Relaxed surfaces of Hg2Ni3O8 (C2/m)

Miller indices refer to the conventional cell with roughly a = 11.1 Å, b = 5.7 Å, c = 4.8 Å, beta = 109.5°. A slab's termination, or an adsorbate's site, needn't be the most stable one. Unless it was free, the lattice is the bulk crystal's, which may come from another functional.

A (201) slab (12 Hg, 18 Ni and 48 O atoms), relaxed in r2SCAN+U with the first 28 atoms held:
78
Lattice="8.7502 0 0 3.7139 10.7794 0 0 0 23.3404" pbc="T T F"
Ni 5.439 4.155 10.137
Ni 7.296 9.545 10.137
O 2.736 0.404 10.365
O 3.763 3.386 10.365
O 4.593 5.794 10.365
O 5.62 8.776 10.365
O 7.326 0.491 11.21
O 9.183 5.88 11.21
Hg 2.505 5.166 11.32
Hg 4.362 10.556 11.32
O 8.404 3.134 11.433
O 10.261 8.524 11.433
Ni 6.763 2.18 11.67
Ni 7.699 4.897 11.67
Ni 8.62 7.569 11.67
Ni 9.556 10.287 11.67
O 6.058 3.942 11.908
O 7.915 9.332 11.908
Hg 3.206 1.91 12.02
Hg 5.063 7.3 12.02
O 5.279 1.196 12.131
O 7.136 6.586 12.131
O 1.118 1.283 12.975
O 1.948 3.69 12.975
O 2.975 6.672 12.975
O 3.805 9.08 12.975
Ni 9.022 2.921 13.204
Ni 10.879 8.311 13.204
O 10.458 9.119 6.949
O 9.238 4.021 7.134
O 9.187 5.304 7.172
O 7.553 0.759 7.531
Hg 5.583 1.05 7.842
Ni 11.789 9.823 7.846
O 3.67 1.748 7.926
Hg 7.408 6.16 8.008
O 5.559 7.091 7.97
O 6.765 9.749 8.344
O 4.793 4.388 8.352
Hg 9.472 8.337 8.474
Ni 2.312 0.723 8.578
Ni 3.179 3.458 8.606
Ni 4.1 6.146 8.598
Ni 5.167 8.779 8.616
O 3.526 8.027 8.733
O 1.634 2.4 8.818
O 2.565 5.178 8.819
O 4.458 10.451 8.854
Hg 8.253 2.573 8.971
O 6.247 2.502 9.881
O 7.097 4.919 9.921
O 8.055 7.852 9.896
O 8.928 10.357 9.932
O 7.39 2.111 13.408
O 8.264 4.614 13.445
O 9.222 7.547 13.42
O 10.072 9.964 13.46
Hg 8.067 9.89 14.372
O 3.113 2.015 14.486
O 5.004 7.284 14.523
O 5.935 10.065 14.513
O 4.041 4.439 14.607
Ni 2.401 3.687 14.724
Ni 3.469 6.32 14.742
Ni 4.392 9.006 14.733
Ni 1.544 0.964 14.761
Hg 6.845 4.131 14.864
O 9.554 2.716 14.996
O 11.528 8.078 14.988
Hg 8.906 6.307 15.332
O 2.008 5.376 15.367
O 3.9 10.717 15.41
Hg 7.023 0.636 15.498
Ni 4.529 2.644 15.494
O 5.054 0.93 15.81
O 7.127 7.173 16.161
O 7.08 8.457 16.203
O 5.86 3.351 16.39

A (201) slab (12 Hg, 18 Ni and 48 O atoms), relaxed in r2SCAN+U with the first 28 atoms held:
78
Lattice="8.7502 0 0 3.7139 10.7794 0 0 0 23.3404" pbc="T T F"
Ni 5.439 4.155 10.137
Ni 7.296 9.545 10.137
O 2.736 0.404 10.365
O 3.763 3.386 10.365
O 4.593 5.794 10.365
O 5.62 8.776 10.365
O 7.326 0.491 11.21
O 9.183 5.88 11.21
Hg 2.505 5.166 11.32
Hg 4.362 10.556 11.32
O 8.404 3.134 11.433
O 10.261 8.524 11.433
Ni 6.763 2.18 11.67
Ni 7.699 4.897 11.67
Ni 8.62 7.569 11.67
Ni 9.556 10.287 11.67
O 6.058 3.942 11.908
O 7.915 9.332 11.908
Hg 3.206 1.91 12.02
Hg 5.063 7.3 12.02
O 5.279 1.196 12.131
O 7.136 6.586 12.131
O 1.118 1.283 12.975
O 1.948 3.69 12.975
O 2.975 6.672 12.975
O 3.805 9.08 12.975
Ni 9.022 2.921 13.204
Ni 10.879 8.311 13.204
O 9.234 4.798 6.437
O 9.021 5.972 6.62
O 7.589 1.919 7.085
O 10.57 9.871 7.075
Ni 8.196 0.215 7.236
Hg 5.633 1.659 7.537
O 5.355 7.131 7.702
O 3.662 1.788 7.785
O 4.81 4.373 8.344
O 6.687 9.719 8.341
Ni 2.289 0.722 8.48
O 1.566 2.447 8.499
Ni 3.147 3.433 8.515
Ni 3.991 6.11 8.507
Ni 4.97 8.808 8.468
O 3.342 7.888 8.586
O 4.351 10.584 8.619
Hg 7.09 6.654 8.682
O 2.467 5.12 8.835
Hg 8.352 2.934 9.043
Hg 10.352 8.948 9.036
O 6.263 2.501 9.907
O 7.164 4.855 9.894
O 8.244 7.943 9.903
O 8.955 10.376 9.886
O 8.078 4.526 13.436
O 9.154 7.607 13.445
O 10.056 9.963 13.433
O 7.363 2.092 13.455
Hg 5.966 3.516 14.309
Hg 7.968 9.521 14.304
O 5.104 7.339 14.532
O 3.219 1.882 14.722
Hg 9.213 5.819 14.678
O 4.226 4.572 14.755
Ni 3.578 6.355 14.839
Ni 4.423 9.021 14.83
O 6.005 10.017 14.828
Ni 1.569 0.963 14.861
Ni 2.597 3.655 14.873
O 9.63 2.748 14.999
O 11.499 8.089 14.996
O 3.909 10.674 15.544
O 2.208 5.328 15.635
Hg 6.975 0.028 15.804
Ni 4.403 1.464 16.111
O 5.752 2.585 16.266
O 8.734 10.542 16.26
O 7.41 6.547 16.749
O 7.103 7.711 16.842

A (201) slab (12 Hg, 18 Ni and 48 O atoms, net moment 10 μB), relaxed in r2SCAN+U with the first 28 atoms held:
78
Lattice="8.7502 0 0 3.7139 10.7794 0 0 0 23.3404" pbc="T T F"
Ni 5.439 4.155 10.137
Ni 7.296 9.545 10.137
O 2.736 0.404 10.365
O 3.763 3.386 10.365
O 4.593 5.794 10.365
O 5.62 8.776 10.365
O 7.326 0.491 11.21
O 9.183 5.88 11.21
Hg 2.505 5.166 11.32
Hg 4.362 10.556 11.32
O 8.404 3.134 11.433
O 10.261 8.524 11.433
Ni 6.763 2.18 11.67
Ni 7.699 4.897 11.67
Ni 8.62 7.569 11.67
Ni 9.556 10.287 11.67
O 6.058 3.942 11.908
O 7.915 9.332 11.908
Hg 3.206 1.91 12.02
Hg 5.063 7.3 12.02
O 5.279 1.196 12.131
O 7.136 6.586 12.131
O 1.118 1.283 12.975
O 1.948 3.69 12.975
O 2.975 6.672 12.975
O 3.805 9.08 12.975
Ni 9.022 2.921 13.204
Ni 10.879 8.311 13.204
O 9.174 4.719 6.438
O 8.93 5.898 6.534
O 7.602 1.836 7.103
O 10.41 9.952 7.142
Ni 8.218 0.114 7.199
Hg 5.638 1.587 7.547
O 5.376 7.153 7.712
O 3.669 1.787 7.792
O 4.826 4.382 8.343
O 6.693 9.718 8.341
Ni 2.296 0.73 8.477
O 1.576 2.45 8.521
Ni 3.157 3.447 8.501
Ni 3.997 6.119 8.495
O 3.341 7.912 8.526
Ni 4.981 8.822 8.463
O 4.361 10.596 8.62
Hg 7.106 6.624 8.679
O 2.474 5.136 8.798
Hg 8.34 2.881 9.033
Hg 10.36 8.933 9.055
O 6.255 2.498 9.908
O 7.168 4.845 9.896
O 8.239 7.943 9.906
O 8.953 10.372 9.892
O 8.08 4.524 13.437
O 9.156 7.609 13.447
O 10.059 9.964 13.432
O 7.368 2.09 13.455
Hg 5.979 3.517 14.324
Hg 7.966 9.514 14.305
O 5.107 7.341 14.532
O 4.214 4.576 14.639
O 3.221 1.874 14.716
Hg 9.239 5.813 14.664
Ni 3.585 6.355 14.83
Ni 4.424 9.026 14.837
O 6.006 10.018 14.829
Ni 1.57 0.965 14.864
Ni 2.604 3.65 14.86
O 9.632 2.748 15.001
O 11.499 8.094 14.996
O 2.227 5.32 15.632
O 3.91 10.681 15.553
Hg 6.978 0.022 15.796
Ni 4.412 1.47 16.11
O 5.665 2.675 16.318
O 8.743 10.549 16.252
O 7.345 6.447 16.78
O 7.096 7.618 16.928

A (201) slab (12 Hg, 18 Ni and 48 O atoms, net moment 18 μB), relaxed in r2SCAN+U with the first 28 atoms held:
78
Lattice="8.7502 0 0 3.7139 10.7794 0 0 0 23.3404" pbc="T T F"
Ni 5.439 4.155 10.137
Ni 7.296 9.545 10.137
O 2.736 0.404 10.365
O 3.763 3.386 10.365
O 4.593 5.794 10.365
O 5.62 8.776 10.365
O 7.326 0.491 11.21
O 9.183 5.88 11.21
Hg 2.505 5.166 11.32
Hg 4.362 10.556 11.32
O 8.404 3.134 11.433
O 10.261 8.524 11.433
Ni 6.763 2.18 11.67
Ni 7.699 4.897 11.67
Ni 8.62 7.569 11.67
Ni 9.556 10.287 11.67
O 6.058 3.942 11.908
O 7.915 9.332 11.908
Hg 3.206 1.91 12.02
Hg 5.063 7.3 12.02
O 5.279 1.196 12.131
O 7.136 6.586 12.131
O 1.118 1.283 12.975
O 1.948 3.69 12.975
O 2.975 6.672 12.975
O 3.805 9.08 12.975
Ni 9.022 2.921 13.204
Ni 10.879 8.311 13.204
O 9.171 4.76 6.522
O 8.871 5.928 6.572
O 11.254 9.429 6.718
O 7.543 1.811 7.135
Ni 8.172 0.136 7.209
Hg 5.602 1.648 7.588
O 5.32 7.147 7.708
O 3.643 1.781 7.795
O 4.807 4.374 8.341
O 6.674 9.719 8.338
Ni 2.267 0.723 8.475
O 1.546 2.457 8.481
Ni 3.132 3.444 8.505
Ni 3.972 6.11 8.512
Ni 4.948 8.817 8.478
Hg 7.069 6.67 8.672
O 4.343 10.596 8.655
O 2.451 5.125 8.808
O 3.357 7.886 8.8
Hg 8.365 2.981 9.044
Hg 10.358 8.995 8.979
O 6.265 2.505 9.908
O 7.159 4.86 9.89
O 8.229 7.941 9.904
O 8.961 10.371 9.867
O 8.089 4.526 13.436
O 9.16 7.606 13.45
O 10.052 9.961 13.433
O 7.357 2.095 13.474
Hg 7.957 9.499 14.296
Hg 5.959 3.468 14.362
O 4.214 4.579 14.541
O 5.117 7.341 14.53
O 3.226 1.868 14.687
Hg 9.257 5.796 14.661
Ni 3.597 6.355 14.828
Ni 4.438 9.021 14.836
Ni 1.589 0.963 14.866
Ni 2.622 3.648 14.862
O 6.024 10.009 14.862
O 9.646 2.746 15.002
O 11.512 8.092 15
O 3.929 10.684 15.55
O 2.249 5.317 15.634
Hg 7.007 0.042 15.757
Ni 4.431 1.556 16.139
O 8.781 10.662 16.209
O 5.046 3.047 16.638
O 7.38 6.486 16.809
O 7.137 7.659 16.955

A (201) slab (12 Hg, 18 Ni and 48 O atoms, net moment 10 μB), relaxed in r2SCAN+U with the first 28 atoms held:
78
Lattice="8.7502 0 0 3.7139 10.7794 0 0 0 23.3404" pbc="T T F"
Ni 5.439 4.155 8.874
Ni 7.296 9.545 8.874
O 2.736 0.404 9.102
O 3.763 3.386 9.102
O 4.593 5.794 9.102
O 5.62 8.776 9.102
O 7.326 0.491 9.947
O 9.183 5.88 9.947
Hg 2.505 5.166 10.057
Hg 4.362 10.556 10.057
O 8.404 3.134 10.17
O 10.261 8.524 10.17
Ni 6.763 2.18 10.407
Ni 7.699 4.897 10.407
Ni 8.62 7.569 10.407
Ni 9.556 10.287 10.407
O 6.058 3.942 10.645
O 7.915 9.332 10.645
Hg 3.206 1.91 10.757
Hg 5.063 7.3 10.757
O 5.279 1.196 10.868
O 7.136 6.586 10.868
O 1.118 1.283 11.712
O 1.948 3.69 11.712
O 2.975 6.672 11.712
O 3.805 9.08 11.712
Ni 9.022 2.921 11.941
Ni 10.879 8.311 11.941
O 9.188 4.721 5.146
O 8.946 5.895 5.276
Ni 8.227 0.109 5.934
O 7.601 1.826 5.854
O 10.409 9.968 5.868
Hg 5.635 1.566 6.294
O 5.382 7.15 6.447
O 3.665 1.783 6.53
O 4.826 4.379 7.08
O 6.695 9.717 7.079
Ni 2.294 0.729 7.215
Ni 3.157 3.445 7.238
Ni 4 6.117 7.228
Ni 4.984 8.819 7.197
O 1.574 2.45 7.259
O 3.343 7.91 7.251
Hg 7.113 6.622 7.412
O 4.362 10.592 7.359
O 2.477 5.135 7.531
Hg 8.338 2.875 7.773
Hg 10.362 8.932 7.788
O 6.255 2.499 8.644
O 7.167 4.846 8.634
O 8.239 7.942 8.643
O 8.952 10.371 8.629
O 7.366 2.097 12.194
O 8.083 4.525 12.176
O 9.156 7.608 12.186
O 10.059 9.962 12.169
Hg 7.958 9.488 13.038
Hg 5.992 3.547 13.086
O 5.11 7.34 13.271
O 4.206 4.591 13.381
Hg 9.229 5.811 13.412
O 3.225 1.881 13.452
Ni 1.578 0.966 13.6
Ni 2.6 3.66 13.599
Ni 3.581 6.361 13.574
Ni 4.43 9.023 13.571
O 6.012 10.015 13.569
O 9.634 2.748 13.738
O 11.501 8.097 13.733
O 3.918 10.679 14.29
O 2.221 5.329 14.378
Hg 6.989 0.01 14.513
Ni 4.474 1.514 14.803
O 8.752 10.588 14.964
O 5.525 2.802 15.178
O 7.349 6.501 15.528
O 7.132 7.678 15.682

A (201) slab with H2O added as an adsorbate (2 H, 12 Hg, 18 Ni and 49 O atoms, net moment 10 μB), relaxed in r2SCAN+U with the first 21 atoms held:
81
Lattice="8.7502 0 0 3.7139 10.7794 0 0 0 23.3404" pbc="T T F"
O 9.188 4.721 5.152
O 8.946 5.895 5.283
Ni 8.227 0.109 5.941
O 7.601 1.826 5.861
O 10.409 9.968 5.875
Hg 5.635 1.566 6.301
O 3.665 1.783 6.537
O 5.382 7.15 6.453
O 4.826 4.379 7.087
O 6.695 9.717 7.085
Ni 2.294 0.729 7.222
Ni 3.157 3.445 7.245
Ni 4 6.117 7.235
Ni 4.984 8.819 7.204
O 1.574 2.45 7.266
O 3.343 7.91 7.258
Hg 7.113 6.622 7.418
O 4.362 10.592 7.365
O 2.477 5.135 7.538
Hg 8.338 2.875 7.78
Hg 10.362 8.932 7.794
O 6.252 2.482 8.643
O 7.193 4.82 8.623
O 8.258 7.957 8.619
O 8.942 10.401 8.61
Ni 7.285 9.562 8.848
Ni 5.444 4.14 8.865
O 2.676 0.375 9.142
O 4.631 5.806 9.147
O 5.617 8.751 9.123
O 3.779 3.419 9.161
O 7.348 0.482 9.941
Hg 2.51 5.214 9.918
Hg 4.396 10.521 10.023
O 9.197 5.878 10.074
O 8.407 3.1 10.195
O 10.26 8.561 10.154
Ni 6.766 2.157 10.412
Ni 7.693 4.863 10.412
Ni 8.624 7.601 10.397
Ni 9.552 10.318 10.389
O 6.058 3.913 10.634
O 7.911 9.365 10.605
Hg 3.182 1.965 10.742
O 7.132 6.585 10.766
O 5.257 1.212 10.851
Hg 5.07 7.252 10.874
O 1.203 1.313 11.644
O 2.937 6.694 11.628
O 3.805 9.078 11.616
O 1.949 3.718 11.652
Ni 10.894 8.355 11.922
Ni 9.038 2.893 11.952
O 7.394 2.043 12.189
O 8.049 4.481 12.196
O 9.147 7.677 12.178
O 10.073 10.008 12.152
Hg 7.999 9.598 13.008
Hg 6.022 3.521 13.137
O 5.111 7.356 13.243
Hg 9.226 5.854 13.308
O 3.269 1.909 13.404
O 4.211 4.62 13.387
Ni 2.612 3.687 13.545
Ni 3.563 6.372 13.531
Ni 4.436 9.05 13.518
Ni 1.616 0.983 13.551
O 6.037 10.025 13.579
O 9.672 2.738 13.731
O 11.522 8.129 13.693
O 2.196 5.342 14.322
O 3.939 10.717 14.255
Hg 7 0.08 14.486
Ni 4.363 1.558 14.906
O 8.776 10.623 14.973
O 5.605 2.713 15.195
O 7.372 6.542 15.558
O 7.073 7.702 15.702
H 2.649 0.017 15.96
O 2.797 0.955 16.155
H 1.924 1.369 16.192

A (201) slab with H2O added as an adsorbate (2 H, 12 Hg, 18 Ni and 49 O atoms, net moment 10 μB), relaxed in r2SCAN+U with the first 21 atoms held:
81
Lattice="8.7502 0 0 3.7139 10.7794 0 0 0 23.3404" pbc="T T F"
O 9.188 4.721 5.152
O 8.946 5.895 5.283
Ni 8.227 0.109 5.941
O 7.601 1.826 5.861
O 10.409 9.968 5.875
Hg 5.635 1.566 6.301
O 3.665 1.783 6.537
O 5.382 7.15 6.453
O 4.826 4.379 7.087
O 6.695 9.717 7.085
Ni 2.294 0.729 7.222
Ni 3.157 3.445 7.245
Ni 4 6.117 7.235
Ni 4.984 8.819 7.204
O 1.574 2.45 7.266
O 3.343 7.91 7.258
Hg 7.113 6.622 7.418
O 4.362 10.592 7.365
O 2.477 5.135 7.538
Hg 8.338 2.875 7.78
Hg 10.362 8.932 7.794
O 6.257 2.476 8.643
O 7.2 4.82 8.621
O 8.26 7.954 8.625
O 8.946 10.399 8.618
Ni 7.285 9.556 8.847
Ni 5.446 4.137 8.86
O 2.664 0.363 9.142
O 4.627 5.806 9.15
O 5.623 8.731 9.12
O 3.785 3.41 9.152
Hg 2.489 5.2 9.905
O 7.351 0.477 9.967
O 9.196 5.884 10.089
Hg 4.422 10.481 10.06
O 8.4 3.092 10.203
O 10.258 8.564 10.172
Ni 6.758 2.154 10.414
Ni 7.697 4.859 10.414
Ni 8.621 7.609 10.41
Ni 9.547 10.319 10.395
O 6.058 3.916 10.618
O 7.904 9.367 10.602
Hg 3.165 1.966 10.723
O 5.244 1.214 10.841
O 7.135 6.581 10.787
Hg 5.052 7.134 10.896
O 1.922 3.702 11.634
O 2.929 6.699 11.643
O 3.803 9.074 11.617
O 1.2 1.299 11.652
Ni 10.899 8.356 11.942
Ni 9.029 2.881 11.961
O 7.363 2.046 12.222
O 8.058 4.475 12.198
O 9.142 7.696 12.189
O 10.06 10.019 12.182
Hg 8.042 9.755 13.011
Hg 5.974 3.478 13.074
O 4.182 4.58 13.133
O 5.129 7.346 13.166
Hg 9.266 5.876 13.26
O 3.283 1.892 13.435
Ni 2.608 3.655 13.503
Ni 4.47 9.035 13.488
O 6.072 10.026 13.524
Ni 1.645 0.969 13.565
Ni 3.622 6.35 13.622
O 9.687 2.725 13.732
O 2.803 8.137 13.715
O 3.972 10.683 14.212
O 2.2 5.298 14.299
Hg 7.068 0.144 14.494
O 5.144 0.119 15.015
Ni 4.43 1.761 14.96
O 5.127 3.331 15.278
H 4.719 5.112 15.543
O 7.449 6.581 15.451
O 4.394 6.041 15.612
O 7.181 7.749 15.585
H 3.563 5.947 16.093

A (201) slab with H2O added as an adsorbate (2 H, 12 Hg, 18 Ni and 49 O atoms, net moment 10 μB), relaxed in r2SCAN+U with the first 21 atoms held:
81
Lattice="8.7502 0 0 3.7139 10.7794 0 0 0 23.3404" pbc="T T F"
O 9.188 4.721 5.152
O 8.946 5.895 5.283
Ni 8.227 0.109 5.941
O 7.601 1.826 5.861
O 10.409 9.968 5.875
Hg 5.635 1.566 6.301
O 3.665 1.783 6.537
O 5.382 7.15 6.453
O 4.826 4.379 7.087
O 6.695 9.717 7.085
Ni 2.294 0.729 7.222
Ni 3.157 3.445 7.245
Ni 4 6.117 7.235
Ni 4.984 8.819 7.204
O 1.574 2.45 7.266
O 3.343 7.91 7.258
Hg 7.113 6.622 7.418
O 4.362 10.592 7.365
O 2.477 5.135 7.538
Hg 8.338 2.875 7.78
Hg 10.362 8.932 7.794
O 6.256 2.478 8.648
O 7.2 4.818 8.619
O 8.258 7.959 8.62
O 8.944 10.404 8.613
Ni 7.286 9.564 8.848
Ni 5.446 4.14 8.86
O 2.674 0.377 9.142
O 4.637 5.806 9.138
O 5.616 8.755 9.122
O 3.781 3.42 9.163
Hg 2.507 5.197 9.92
O 7.346 0.487 9.966
Hg 4.401 10.526 10.038
O 9.201 5.882 10.072
O 8.403 3.092 10.21
O 10.255 8.571 10.16
Ni 6.756 2.163 10.42
Ni 7.7 4.865 10.411
Ni 8.623 7.605 10.4
Ni 9.545 10.322 10.396
O 6.059 3.922 10.624
O 7.906 9.368 10.603
Hg 3.168 1.962 10.748
O 7.135 6.584 10.761
Hg 5.065 7.244 10.848
O 5.243 1.218 10.852
O 2.92 6.696 11.613
O 3.801 9.062 11.599
O 1.19 1.311 11.664
O 1.933 3.698 11.654
Ni 10.888 8.354 11.925
Ni 9.022 2.892 11.97
O 7.356 2.069 12.225
O 8.059 4.493 12.198
O 9.143 7.684 12.181
O 10.066 10.016 12.171
Hg 8.035 9.696 13.013
Hg 5.97 3.536 13.077
O 4.174 4.604 13.204
O 5.112 7.321 13.2
Hg 9.232 5.878 13.318
O 3.26 1.887 13.448
Ni 2.605 3.665 13.544
Ni 3.565 6.359 13.5
Ni 4.459 9.021 13.487
O 6.055 10.015 13.5
Ni 1.622 0.954 13.574
O 11.537 8.111 13.688
O 9.668 2.734 13.752
O 3.952 10.658 14.191
O 2.211 5.327 14.3
Hg 7.039 0.095 14.573
Ni 4.445 1.636 14.908
O 8.784 10.743 15.026
H 8.483 2.579 15.159
O 5.298 3.079 15.263
O 7.364 6.565 15.48
O 7.172 7.748 15.626
O 7.888 2.23 15.847
H 7.056 2.736 15.783

A (201) slab with H2O added as an adsorbate (2 H, 12 Hg, 18 Ni and 49 O atoms, net moment 10 μB), relaxed in r2SCAN+U with the first 21 atoms held:
81
Lattice="8.7502 0 0 3.7139 10.7794 0 0 0 23.3404" pbc="T T F"
O 9.188 4.721 5.152
O 8.946 5.895 5.283
Ni 8.227 0.109 5.941
O 7.601 1.826 5.861
O 10.409 9.968 5.875
Hg 5.635 1.566 6.301
O 3.665 1.783 6.537
O 5.382 7.15 6.453
O 4.826 4.379 7.087
O 6.695 9.717 7.085
Ni 2.294 0.729 7.222
Ni 3.157 3.445 7.245
Ni 4 6.117 7.235
Ni 4.984 8.819 7.204
O 1.574 2.45 7.266
O 3.343 7.91 7.258
Hg 7.113 6.622 7.418
O 4.362 10.592 7.365
O 2.477 5.135 7.538
Hg 8.338 2.875 7.78
Hg 10.362 8.932 7.794
O 6.241 2.486 8.636
O 7.203 4.823 8.622
O 8.26 7.945 8.638
O 8.941 10.39 8.614
Ni 5.449 4.151 8.861
Ni 7.289 9.555 8.852
O 2.675 0.366 9.133
O 4.647 5.83 9.132
O 5.606 8.759 9.126
O 3.785 3.437 9.166
O 7.339 0.483 9.932
Hg 2.546 5.216 9.964
Hg 4.385 10.515 10.024
O 9.216 5.884 10.117
O 8.384 3.078 10.183
O 10.259 8.549 10.186
Ni 6.746 2.157 10.405
Ni 7.703 4.855 10.415
Ni 8.622 7.607 10.425
Ni 9.552 10.311 10.391
O 6.061 3.915 10.627
O 7.906 9.371 10.61
Hg 3.18 1.944 10.726
O 5.24 1.202 10.84
O 7.145 6.567 10.792
Hg 5.083 7.272 10.847
O 1.181 1.28 11.638
O 1.908 3.654 11.561
O 3.792 9.044 11.592
O 2.868 6.646 11.794
Ni 9.014 2.859 11.933
Ni 10.887 8.35 11.969
O 7.358 2.037 12.191
O 8.065 4.459 12.193
O 9.115 7.741 12.217
O 10.093 10.041 12.162
O 4.114 4.631 12.971
Hg 8.08 9.863 13.042
O 5.116 7.329 13.117
Hg 6.051 3.563 13.155
Hg 9.213 5.92 13.264
O 3.265 1.912 13.379
Ni 2.579 3.68 13.417
Ni 1.635 0.969 13.548
Ni 3.597 6.331 13.532
Ni 4.465 9.032 13.49
O 6.065 10.031 13.491
O 9.67 2.725 13.698
O 2.82 8.113 13.73
O 2.182 5.287 14.216
O 3.977 10.688 14.218
Hg 7.082 0.25 14.483
O 5.159 0.285 14.951
Ni 4.296 1.908 14.972
H 5.189 6.545 15.107
O 4.336 6.099 15.194
O 5.337 3.432 15.305
H 4.877 4.305 15.348
O 7.617 6.96 15.566
O 7.763 8.143 15.759

A (201) slab (12 Hg, 18 Ni and 48 O atoms, net moment 10 μB), relaxed in r2SCAN+U with the first 21 atoms held:
78
Lattice="8.7502 0 0 3.7139 10.7794 0 0 0 23.3404" pbc="T T F"
O 9.188 4.721 5.152
O 8.946 5.895 5.283
Ni 8.227 0.109 5.941
O 7.601 1.826 5.861
O 10.409 9.968 5.875
Hg 5.635 1.566 6.301
O 3.665 1.783 6.537
O 5.382 7.15 6.453
O 4.826 4.379 7.087
O 6.695 9.717 7.085
Ni 2.294 0.729 7.222
Ni 3.157 3.445 7.245
Ni 4 6.117 7.235
Ni 4.984 8.819 7.204
O 1.574 2.45 7.266
O 3.343 7.91 7.258
Hg 7.113 6.622 7.418
O 4.362 10.592 7.365
O 2.477 5.135 7.538
Hg 8.338 2.875 7.78
Hg 10.362 8.932 7.794
O 6.252 2.477 8.648
O 7.197 4.816 8.614
O 8.258 7.96 8.617
O 8.943 10.404 8.614
Ni 7.286 9.564 8.848
Ni 5.446 4.14 8.861
O 2.675 0.377 9.142
O 4.637 5.807 9.139
O 5.615 8.757 9.123
O 3.781 3.421 9.164
Hg 2.511 5.199 9.924
O 7.346 0.484 9.962
Hg 4.399 10.527 10.034
O 9.2 5.881 10.061
O 8.405 3.094 10.199
O 10.255 8.565 10.157
Ni 6.761 2.161 10.42
Ni 7.7 4.864 10.403
Ni 8.622 7.601 10.394
Ni 9.547 10.319 10.397
O 6.062 3.92 10.628
O 7.907 9.365 10.603
Hg 3.181 1.958 10.753
O 7.131 6.583 10.751
O 5.251 1.214 10.86
Hg 5.064 7.254 10.855
O 2.926 6.69 11.622
O 3.795 9.066 11.604
O 1.197 1.311 11.659
O 1.949 3.703 11.651
Ni 10.886 8.348 11.922
Ni 9.036 2.892 11.96
O 7.377 2.065 12.212
O 8.064 4.495 12.188
O 9.14 7.669 12.179
O 10.061 10.001 12.166
Hg 7.988 9.586 13.013
Hg 6.021 3.582 13.095
O 5.111 7.344 13.219
O 4.195 4.615 13.277
Hg 9.234 5.856 13.331
O 3.254 1.894 13.444
Ni 2.609 3.673 13.547
Ni 3.568 6.368 13.514
Ni 4.44 9.039 13.502
O 6.028 10.023 13.517
Ni 1.611 0.974 13.574
O 9.668 2.74 13.734
O 11.526 8.118 13.69
O 3.935 10.69 14.224
O 2.214 5.337 14.314
Hg 7.016 0.06 14.492
Ni 4.501 1.59 14.812
O 8.787 10.672 14.979
O 5.487 2.924 15.191
O 7.368 6.565 15.481
O 7.166 7.744 15.632

A (201) slab with NH3 added as an adsorbate (3 H, 12 Hg, 1 N, 18 Ni and 48 O atoms, net moment 9.8 μB), relaxed in r2SCAN+U with the first 21 atoms held:
82
Lattice="8.7502 0 0 3.7139 10.7794 0 0 0 23.3404" pbc="T T F"
O 9.188 4.721 5.152
O 8.946 5.895 5.283
Ni 8.227 0.109 5.941
O 7.601 1.826 5.861
O 10.409 9.968 5.875
Hg 5.635 1.566 6.301
O 3.665 1.783 6.537
O 5.382 7.15 6.453
O 4.826 4.379 7.087
O 6.695 9.717 7.085
Ni 2.294 0.729 7.222
Ni 3.157 3.445 7.245
Ni 4 6.117 7.235
Ni 4.984 8.819 7.204
O 1.574 2.45 7.266
O 3.343 7.91 7.258
Hg 7.113 6.622 7.418
O 4.362 10.592 7.365
O 2.477 5.135 7.538
Hg 8.338 2.875 7.78
Hg 10.362 8.932 7.794
O 6.253 2.48 8.647
O 7.197 4.819 8.625
O 8.259 7.955 8.622
O 8.944 10.401 8.613
Ni 7.286 9.562 8.847
Ni 5.446 4.142 8.865
O 2.676 0.374 9.14
O 4.644 5.812 9.139
O 5.617 8.752 9.121
O 3.781 3.423 9.16
O 7.346 0.479 9.948
Hg 2.517 5.225 9.916
Hg 4.393 10.518 10.022
O 9.198 5.879 10.084
O 8.409 3.095 10.199
O 10.255 8.561 10.163
Ni 6.766 2.155 10.417
Ni 7.695 4.86 10.414
Ni 8.619 7.601 10.401
Ni 9.548 10.318 10.394
O 6.062 3.911 10.64
O 7.907 9.367 10.604
Hg 3.179 1.969 10.725
O 7.129 6.581 10.764
O 5.255 1.213 10.855
Hg 5.064 7.26 10.871
O 1.211 1.312 11.639
O 1.947 3.715 11.642
O 2.916 6.689 11.642
O 3.795 9.074 11.617
Ni 10.886 8.354 11.931
Ni 9.041 2.886 11.953
O 7.401 2.036 12.192
O 8.055 4.478 12.2
O 9.134 7.681 12.187
O 10.06 10.01 12.166
Hg 7.999 9.624 13.012
Hg 6.067 3.562 13.161
O 4.207 4.624 13.323
Hg 9.256 5.86 13.29
O 5.108 7.356 13.25
O 3.28 1.899 13.394
Ni 1.627 0.973 13.541
Ni 2.622 3.681 13.517
Ni 3.563 6.37 13.526
Ni 4.433 9.049 13.514
O 6.036 10.023 13.553
O 0.941 2.729 13.736
O 11.521 8.127 13.703
O 3.94 10.726 14.228
O 2.205 5.32 14.329
Hg 7.005 0.153 14.443
Ni 4.369 1.618 14.921
O 8.787 10.702 14.992
O 5.624 2.799 15.199
O 7.315 6.454 15.498
O 7.101 7.627 15.675
H 2.113 2.162 16.148
N 2.989 1.728 16.428
H 2.784 0.798 16.779
H 3.383 2.274 17.187
